Relaxed crystal structures

MgZnTeSe (R3m), relaxed in r2SCAN:
{"group": "R3m", "cell": {"a": 4.279, "c": 20.915}, "sites": [["Mg", "3a", 0, 0, 0], ["Zn", "3a", 0, 0, 0.4881], ["Te", "3a", 0, 0, 0.8654], ["Se", "3a", 0, 0, 0.3701]]}
